Relaxed structures: Fm-3m Cu(110) on R-3c RhF3(10-14)

4 cells of Cu(110) on 1 of RhF3(10-14), with [1-10] along [1-210]; the film is strained by +0.6% and −4.2% in the plane and +1.1% along its normal. The learned potential PET-MAD placed the film on the substrate, for up to three pairs of terminations. DFT then relaxed up to 6 Å on each side of the interface, with the rest of the substrate held and the rest of the film rigid, and the same atoms of each slab alone.

The interface (40 Cu, 54 F and 18 Rh atoms), relaxed in r2SCAN+rVV10:
112
Lattice="4.8371 0 0 0 7.1814 0 0 0 50.4" pbc="T T F"
F 3.458 3.339 7.439
F 1.373 6.931 7.44
F 3.995 0.888 8.438
F 0.84 4.48 8.447
Rh 4.827 2.695 8.546
Rh 0.005 6.284 8.545
F 1.623 1.928 9.455
F 3.208 5.518 9.453
F 4.05 3.053 10.309
F 0.783 6.637 10.31
F 3.25 0.527 11.187
Rh 2.425 2.324 11.199
F 1.585 4.117 11.188
Rh 2.41 5.914 11.198
F 0.801 1.615 12.079
F 4.035 5.208 12.079
F 3.21 2.725 12.986
F 1.627 6.316 12.986
F 4.001 0.201 13.848
Rh 0 1.996 13.848
F 0.836 3.792 13.848
Rh 0 5.587 13.848
F 1.627 1.267 14.709
F 3.21 4.858 14.709
F 4.046 2.393 15.619
F 0.791 5.983 15.619
Rh 2.419 1.663 16.481
F 1.583 3.459 16.481
Rh 2.419 5.254 16.481
F 3.254 7.05 16.481
F 0.791 0.934 17.343
F 4.046 4.525 17.343
F 3.21 2.06 18.252
F 1.627 5.651 18.252
Rh 0 1.331 19.114
F 0.836 3.126 19.114
Rh 0 4.922 19.114
F 4.001 6.717 19.114
F 1.627 0.602 19.976
F 3.21 4.192 19.976
F 4.046 1.727 20.885
F 0.791 5.318 20.885
Rh 2.419 0.998 21.747
F 1.583 2.793 21.747
Rh 2.419 4.589 21.747
F 3.254 6.384 21.747
F 0.791 0.269 22.609
F 4.046 3.86 22.609
F 3.21 1.395 23.518
F 1.627 4.985 23.518
Rh 0 0.665 24.38
F 0.836 2.461 24.38
Rh 0 4.256 24.38
F 4.001 6.052 24.38
F 3.21 3.527 25.242
F 1.627 7.118 25.242
F 4.044 1.055 26.146
F 0.795 4.644 26.145
Rh 2.415 0.315 27.009
F 1.585 2.112 27.021
Rh 2.425 3.906 27.01
F 3.255 5.703 27.022
F 4.036 3.173 27.833
F 0.805 6.763 27.831
F 3.175 0.723 28.809
F 1.666 4.316 28.811
F 0.921 1.769 29.685
Rh 0.052 3.587 29.716
F 3.92 5.359 29.688
Rh 4.79 7.178 29.714
F 3.226 2.834 30.533
F 1.619 6.432 30.531
Cu 3.629 1.195 31.672
Cu 1.242 4.786 31.665
Cu 1.21 1.352 31.753
Cu 3.662 4.949 31.758
Cu 0.034 3.126 32.944
Cu 0.003 6.717 32.95
Cu 2.44 3.105 33
Cu 2.434 6.695 33.003
Cu 1.232 1.312 34.22
Cu 3.651 1.333 34.208
Cu 1.224 4.923 34.206
Cu 3.644 4.9 34.222
Cu 0.024 3.106 35.482
Cu 2.437 3.112 35.504
Cu 0.015 6.697 35.482
Cu 2.438 6.703 35.504
Cu 1.228 1.311 36.774
Cu 3.647 1.311 36.765
Cu 1.229 4.901 36.765
Cu 3.648 4.902 36.774
Cu 0.019 3.105 38.052
Cu 2.438 3.105 38.052
Cu 0.019 6.696 38.052
Cu 2.438 6.696 38.052
Cu 1.229 1.31 39.301
Cu 3.648 1.31 39.301
Cu 1.229 4.9 39.301
Cu 3.648 4.9 39.301
Cu 0.025 3.105 40.548
Cu 2.443 3.105 40.548
Cu 0.025 6.696 40.548
Cu 2.443 6.696 40.548
Cu 1.233 1.308 41.848
Cu 3.652 1.308 41.848
Cu 1.233 4.899 41.848
Cu 3.652 4.899 41.848
Cu 0.023 3.103 43.003
Cu 2.442 3.103 43.003
Cu 0.023 6.694 43.003
Cu 2.442 6.694 43.003

The slab of R-3c RhF3(10-14) alone (54 F and 18 Rh atoms), relaxed in r2SCAN+rVV10:
72
Lattice="4.8371 0 0 0 7.1814 0 0 0 38.4" pbc="T T F"
F 3.458 3.339 7.529
F 1.373 6.931 7.529
F 3.995 0.888 8.528
F 0.84 4.48 8.536
Rh 4.827 2.695 8.636
Rh 0.005 6.284 8.635
F 1.623 1.928 9.545
F 3.208 5.518 9.543
F 4.05 3.053 10.398
F 0.783 6.637 10.4
F 3.25 0.527 11.277
Rh 2.425 2.324 11.288
F 1.585 4.117 11.278
Rh 2.41 5.914 11.288
F 0.801 1.615 12.169
F 4.035 5.208 12.169
F 3.21 2.725 13.076
F 1.627 6.316 13.076
F 4.001 0.201 13.937
Rh 0 1.996 13.937
F 0.836 3.792 13.937
Rh 0 5.587 13.937
F 1.627 1.267 14.799
F 3.21 4.858 14.799
F 4.046 2.393 15.709
F 0.791 5.983 15.709
Rh 2.419 1.663 16.57
F 1.583 3.459 16.57
Rh 2.419 5.254 16.57
F 3.254 7.05 16.57
F 0.791 0.934 17.432
F 4.046 4.525 17.432
F 3.21 2.06 18.342
F 1.627 5.651 18.342
Rh 0 1.331 19.204
F 0.836 3.126 19.204
Rh 0 4.922 19.204
F 4.001 6.717 19.204
F 1.627 0.602 20.065
F 3.21 4.192 20.065
F 4.046 1.727 20.975
F 0.791 5.318 20.975
Rh 2.419 0.998 21.837
F 1.583 2.793 21.837
Rh 2.419 4.589 21.837
F 3.254 6.384 21.837
F 0.791 0.269 22.698
F 4.046 3.86 22.698
F 3.21 1.395 23.608
F 1.627 4.985 23.608
Rh 0 0.665 24.47
F 0.836 2.461 24.47
Rh 0 4.256 24.47
F 4.001 6.052 24.47
F 3.21 3.527 25.331
F 1.627 7.118 25.331
F 4.033 1.053 26.238
F 0.805 4.644 26.238
Rh 2.41 0.342 27.115
F 1.586 2.14 27.119
Rh 2.429 3.933 27.115
F 3.253 5.73 27.119
F 4.066 3.214 27.982
F 0.772 6.804 27.981
F 3.21 0.734 28.851
F 1.628 4.324 28.851
Rh 4.82 3.551 29.734
Rh 0.019 7.142 29.734
F 0.832 1.766 29.797
F 4.007 5.357 29.798
F 3.403 2.885 30.78
F 1.436 6.477 30.78

The strained slab of Fm-3m Cu(110) alone (40 Cu atoms), relaxed in r2SCAN+rVV10:
40
Lattice="4.8371 0 0 0 7.1814 0 0 0 25.6" pbc="T T F"
Cu 1.231 1.31 7.141
Cu 3.65 1.31 7.14
Cu 1.231 4.901 7.141
Cu 3.65 4.901 7.14
Cu 0.022 3.105 8.305
Cu 2.44 3.105 8.304
Cu 0.022 6.696 8.304
Cu 2.44 6.696 8.304
Cu 1.23 1.31 9.609
Cu 3.649 1.31 9.609
Cu 1.23 4.901 9.609
Cu 3.649 4.901 9.609
Cu 0.02 3.105 10.865
Cu 2.438 3.105 10.865
Cu 0.02 6.696 10.865
Cu 2.438 6.696 10.865
Cu 1.228 1.31 12.162
Cu 3.646 1.31 12.161
Cu 1.228 4.901 12.161
Cu 3.646 4.901 12.161
Cu 0.017 3.105 13.43
Cu 2.436 3.105 13.43
Cu 0.017 6.696 13.43
Cu 2.436 6.696 13.43
Cu 1.227 1.31 14.678
Cu 3.645 1.31 14.678
Cu 1.227 4.901 14.678
Cu 3.645 4.901 14.678
Cu 0.022 3.106 15.926
Cu 2.441 3.106 15.926
Cu 0.022 6.696 15.926
Cu 2.441 6.696 15.926
Cu 1.231 1.308 17.225
Cu 3.649 1.308 17.225
Cu 1.231 4.899 17.225
Cu 3.649 4.899 17.225
Cu 0.021 3.104 18.38
Cu 2.44 3.104 18.38
Cu 0.021 6.694 18.38
Cu 2.44 6.694 18.38

The interface (40 Cu, 54 F and 18 Rh atoms), relaxed in r2SCAN+rVV10:
112
Lattice="4.8371 0 0 0 7.1814 0 0 0 50.4" pbc="T T F"
F 0.694 2.489 7
F 1.481 6.884 7.715
F 4.023 0.888 8.651
Rh 0.029 2.668 8.728
F 0.854 4.483 8.67
Rh 0.046 6.296 8.755
F 1.658 2.009 9.6
F 3.222 5.536 9.646
F 4.034 3.061 10.546
F 0.796 6.673 10.521
F 3.247 0.551 11.377
Rh 2.417 2.352 11.411
F 1.585 4.142 11.409
Rh 2.419 5.931 11.398
F 0.792 1.61 12.276
F 4.041 5.216 12.275
F 3.21 2.725 13.184
F 1.627 6.316 13.184
F 4.001 0.201 14.046
Rh 0 1.996 14.046
F 0.836 3.792 14.046
Rh 0 5.587 14.046
F 1.627 1.267 14.908
F 3.21 4.858 14.908
F 4.046 2.393 15.817
F 0.791 5.983 15.817
Rh 2.419 1.663 16.679
F 1.583 3.459 16.679
Rh 2.419 5.254 16.679
F 3.254 7.05 16.679
F 0.791 0.934 17.541
F 4.046 4.525 17.541
F 3.21 2.06 18.451
F 1.627 5.651 18.451
Rh 0 1.331 19.312
F 0.836 3.126 19.312
Rh 0 4.922 19.312
F 4.001 6.717 19.312
F 1.627 0.602 20.174
F 3.21 4.192 20.174
F 4.046 1.727 21.084
F 0.791 5.318 21.084
Rh 2.419 0.998 21.945
F 1.583 2.793 21.945
Rh 2.419 4.589 21.945
F 3.254 6.384 21.945
F 0.791 0.269 22.807
F 4.046 3.86 22.807
F 3.21 1.395 23.717
F 1.627 4.985 23.717
Rh 0 0.665 24.578
F 0.836 2.461 24.578
Rh 0 4.256 24.578
F 4.001 6.052 24.578
F 3.21 3.527 25.44
F 1.627 7.118 25.44
F 4.029 1.053 26.347
F 0.79 4.665 26.324
Rh 2.4 0.316 27.225
F 1.551 2.118 27.184
Rh 2.38 3.917 27.21
F 3.235 5.7 27.265
F 0.774 6.791 28.049
F 3.835 3.109 28.28
F 1.501 4.383 28.855
F 3.177 0.671 29.037
F 0.931 1.696 29.735
Rh 0.023 3.422 29.961
Rh 4.816 7.166 29.964
F 3.984 5.28 30.155
F 1.697 6.544 30.723
F 1.587 3.62 31.218
Cu 4.049 1.683 31.979
Cu 1.639 1.676 32.088
Cu 4.011 5.403 32.176
Cu 1.607 5.388 32.272
Cu 0.373 3.515 33.398
Cu 2.842 3.503 33.395
Cu 0.383 7.177 33.387
Cu 2.823 7.178 33.417
Cu 1.603 1.755 34.633
Cu 4.024 1.752 34.646
Cu 4.022 5.341 34.618
Cu 1.605 5.327 34.665
Cu 0.392 3.54 35.92
Cu 2.815 3.541 35.924
Cu 0.39 7.135 35.914
Cu 2.816 7.136 35.924
Cu 1.603 1.746 37.194
Cu 4.021 1.746 37.2
Cu 1.601 5.34 37.196
Cu 4.022 5.336 37.186
Cu 0.393 3.542 38.475
Cu 2.811 3.542 38.475
Cu 0.393 7.133 38.475
Cu 2.811 7.133 38.475
Cu 1.602 1.746 39.724
Cu 4.021 1.746 39.724
Cu 1.602 5.337 39.724
Cu 4.021 5.337 39.724
Cu 0.398 3.542 40.971
Cu 2.817 3.542 40.971
Cu 0.398 7.133 40.971
Cu 2.817 7.133 40.971
Cu 1.606 1.745 42.271
Cu 4.025 1.745 42.271
Cu 1.606 5.336 42.271
Cu 4.025 5.336 42.271
Cu 0.397 3.54 43.426
Cu 2.815 3.54 43.426
Cu 0.397 7.131 43.426
Cu 2.815 7.131 43.426

The slab of R-3c RhF3(10-14) alone (54 F and 18 Rh atoms), relaxed in r2SCAN+rVV10:
72
Lattice="4.8371 0 0 0 7.1814 0 0 0 38.4" pbc="T T F"
F 0.694 2.489 6.89
F 1.481 6.884 7.604
F 4.023 0.888 8.54
Rh 0.029 2.668 8.617
F 0.854 4.483 8.559
Rh 0.046 6.296 8.645
F 1.658 2.009 9.489
F 3.222 5.536 9.535
F 4.034 3.061 10.436
F 0.796 6.673 10.41
F 3.247 0.551 11.267
Rh 2.417 2.352 11.301
F 1.585 4.142 11.298
Rh 2.419 5.931 11.288
F 0.792 1.61 12.165
F 4.041 5.216 12.165
F 3.21 2.725 13.074
F 1.627 6.316 13.074
F 4.001 0.201 13.935
Rh 0 1.996 13.935
F 0.836 3.792 13.935
Rh 0 5.587 13.935
F 1.627 1.267 14.797
F 3.21 4.858 14.797
F 4.046 2.393 15.707
F 0.791 5.983 15.707
Rh 2.419 1.663 16.568
F 1.583 3.459 16.568
Rh 2.419 5.254 16.568
F 3.254 7.05 16.568
F 0.791 0.934 17.43
F 4.046 4.525 17.43
F 3.21 2.06 18.34
F 1.627 5.651 18.34
Rh 0 1.331 19.201
F 0.836 3.126 19.201
Rh 0 4.922 19.201
F 4.001 6.717 19.201
F 1.627 0.602 20.063
F 3.21 4.192 20.063
F 4.046 1.727 20.973
F 0.791 5.318 20.973
Rh 2.419 0.998 21.834
F 1.583 2.793 21.834
Rh 2.419 4.589 21.834
F 3.254 6.384 21.834
F 0.791 0.269 22.696
F 4.046 3.86 22.696
F 3.21 1.395 23.606
F 1.627 4.985 23.606
Rh 0 0.665 24.468
F 0.836 2.461 24.468
Rh 0 4.256 24.468
F 4.001 6.052 24.468
F 3.21 3.527 25.329
F 1.627 7.118 25.329
F 4.039 1.04 26.238
F 0.791 4.649 26.237
Rh 2.421 0.325 27.111
F 1.589 2.113 27.086
Rh 2.419 3.904 27.098
F 3.246 5.704 27.128
F 4.055 3.202 27.929
F 0.784 6.783 27.972
F 3.235 0.717 28.854
F 1.654 4.232 28.903
Rh 0.073 7.144 29.733
F 0.881 1.77 29.768
Rh 0.04 3.573 29.758
F 4.059 5.365 29.8
F 1.549 6.548 30.72
F 0.687 3.757 31.496

The interface (40 Cu, 54 F and 18 Rh atoms), relaxed in r2SCAN+rVV10:
112
Lattice="4.8371 0 0 0 7.1814 0 0 0 50.4" pbc="T T F"
F 0.785 2.162 6.98
F 4.013 5.749 6.99
F 3.984 0.779 8.579
Rh 0.007 2.562 8.623
F 0.839 4.372 8.576
Rh 4.819 6.154 8.62
F 1.643 1.957 9.519
F 3.193 5.538 9.523
F 3.989 3.077 10.402
F 0.849 6.67 10.396
F 3.252 0.557 11.305
Rh 2.408 2.35 11.315
F 1.583 4.148 11.302
Rh 2.428 5.941 11.314
F 0.787 1.609 12.18
F 4.048 5.204 12.181
F 3.21 2.725 13.085
F 1.627 6.316 13.085
F 4.001 0.201 13.947
Rh 0 1.996 13.947
F 0.836 3.792 13.947
Rh 0 5.587 13.947
F 1.627 1.267 14.808
F 3.21 4.858 14.808
F 4.046 2.393 15.718
F 0.791 5.983 15.718
Rh 2.419 1.663 16.58
F 1.583 3.459 16.58
Rh 2.419 5.254 16.58
F 3.254 7.05 16.58
F 0.791 0.934 17.441
F 4.046 4.525 17.441
F 3.21 2.06 18.351
F 1.627 5.651 18.351
Rh 0 1.331 19.213
F 0.836 3.126 19.213
Rh 0 4.922 19.213
F 4.001 6.717 19.213
F 1.627 0.602 20.075
F 3.21 4.192 20.075
F 4.046 1.727 20.984
F 0.791 5.318 20.984
Rh 2.419 0.998 21.846
F 1.583 2.793 21.846
Rh 2.419 4.589 21.846
F 3.254 6.384 21.846
F 0.791 0.269 22.708
F 4.046 3.86 22.708
F 3.21 1.395 23.617
F 1.627 4.985 23.617
Rh 0 0.665 24.479
F 0.836 2.461 24.479
Rh 0 4.256 24.479
F 4.001 6.052 24.479
F 3.21 3.527 25.341
F 1.627 7.118 25.341
F 4.034 1.072 26.235
F 0.804 4.661 26.236
Rh 2.412 0.377 27.128
F 1.571 2.175 27.148
Rh 2.428 3.968 27.128
F 3.269 5.766 27.147
F 3.925 3.277 28.236
F 0.916 6.867 28.236
F 3.189 0.848 28.811
F 1.652 4.441 28.812
Rh 0.057 0.31 29.936
Rh 4.786 3.901 29.936
F 0.953 2.127 30.013
F 3.891 5.718 30.015
F 3.53 1.025 31.236
F 1.314 4.615 31.236
Cu 3.646 2.917 32.045
Cu 1.213 6.512 32.039
Cu 1.228 2.653 32.178
Cu 3.632 6.244 32.18
Cu 0.028 0.939 33.44
Cu 4.835 4.529 33.44
Cu 2.427 0.942 33.452
Cu 2.435 4.533 33.451
Cu 3.643 2.721 34.644
Cu 1.221 6.311 34.642
Cu 1.224 2.744 34.67
Cu 3.639 6.335 34.67
Cu 0.015 0.943 35.942
Cu 2.432 0.941 35.949
Cu 0.011 4.534 35.942
Cu 2.431 4.532 35.949
Cu 1.223 2.737 37.225
Cu 3.641 2.742 37.212
Cu 1.222 6.332 37.212
Cu 3.641 6.328 37.226
Cu 0.013 0.944 38.502
Cu 2.432 0.944 38.502
Cu 0.013 4.535 38.502
Cu 2.432 4.535 38.502
Cu 1.223 2.74 39.751
Cu 3.641 2.74 39.751
Cu 1.223 6.33 39.751
Cu 3.641 6.33 39.751
Cu 0.019 0.945 40.998
Cu 2.437 0.945 40.998
Cu 0.019 4.535 40.998
Cu 2.437 4.535 40.998
Cu 1.227 2.738 42.297
Cu 3.645 2.738 42.297
Cu 1.227 6.329 42.297
Cu 3.645 6.329 42.297
Cu 0.017 0.943 43.453
Cu 2.436 0.943 43.453
Cu 0.017 4.533 43.453
Cu 2.436 4.533 43.453

The slab of R-3c RhF3(10-14) alone (54 F and 18 Rh atoms), relaxed in r2SCAN+rVV10:
72
Lattice="4.8371 0 0 0 7.1814 0 0 0 38.4" pbc="T T F"
F 0.785 2.162 6.97
F 4.013 5.749 6.979
F 3.984 0.779 8.568
Rh 0.007 2.562 8.613
F 0.839 4.372 8.566
Rh 4.819 6.154 8.61
F 1.643 1.957 9.508
F 3.193 5.538 9.512
F 3.989 3.077 10.392
F 0.849 6.67 10.386
F 3.252 0.557 11.295
Rh 2.408 2.35 11.305
F 1.583 4.148 11.292
Rh 2.428 5.941 11.304
F 0.787 1.609 12.17
F 4.048 5.204 12.171
F 3.21 2.725 13.075
F 1.627 6.316 13.075
F 4.001 0.201 13.936
Rh 0 1.996 13.936
F 0.836 3.792 13.936
Rh 0 5.587 13.936
F 1.627 1.267 14.798
F 3.21 4.858 14.798
F 4.046 2.393 15.708
F 0.791 5.983 15.708
Rh 2.419 1.663 16.57
F 1.583 3.459 16.57
Rh 2.419 5.254 16.57
F 3.254 7.05 16.57
F 0.791 0.934 17.431
F 4.046 4.525 17.431
F 3.21 2.06 18.341
F 1.627 5.651 18.341
Rh 0 1.331 19.203
F 0.836 3.126 19.203
Rh 0 4.922 19.203
F 4.001 6.717 19.203
F 1.627 0.602 20.064
F 3.21 4.192 20.064
F 4.046 1.727 20.974
F 0.791 5.318 20.974
Rh 2.419 0.998 21.836
F 1.583 2.793 21.836
Rh 2.419 4.589 21.836
F 3.254 6.384 21.836
F 0.791 0.269 22.697
F 4.046 3.86 22.697
F 3.21 1.395 23.607
F 1.627 4.985 23.607
Rh 0 0.665 24.469
F 0.836 2.461 24.469
Rh 0 4.256 24.469
F 4.001 6.052 24.469
F 3.21 3.527 25.331
F 1.627 7.118 25.331
F 4.052 1.051 26.236
F 0.785 4.642 26.236
Rh 2.428 0.309 27.098
F 1.587 2.103 27.101
Rh 2.409 3.9 27.098
F 3.251 5.693 27.1
F 4.003 3.184 27.999
F 0.835 6.775 27.999
F 3.197 0.703 28.888
F 1.641 4.293 28.889
Rh 4.811 0.113 29.782
F 0.836 1.893 29.808
Rh 0.026 3.705 29.782
F 4 5.484 29.806
F 4.006 0.522 31.415
F 0.832 4.116 31.414
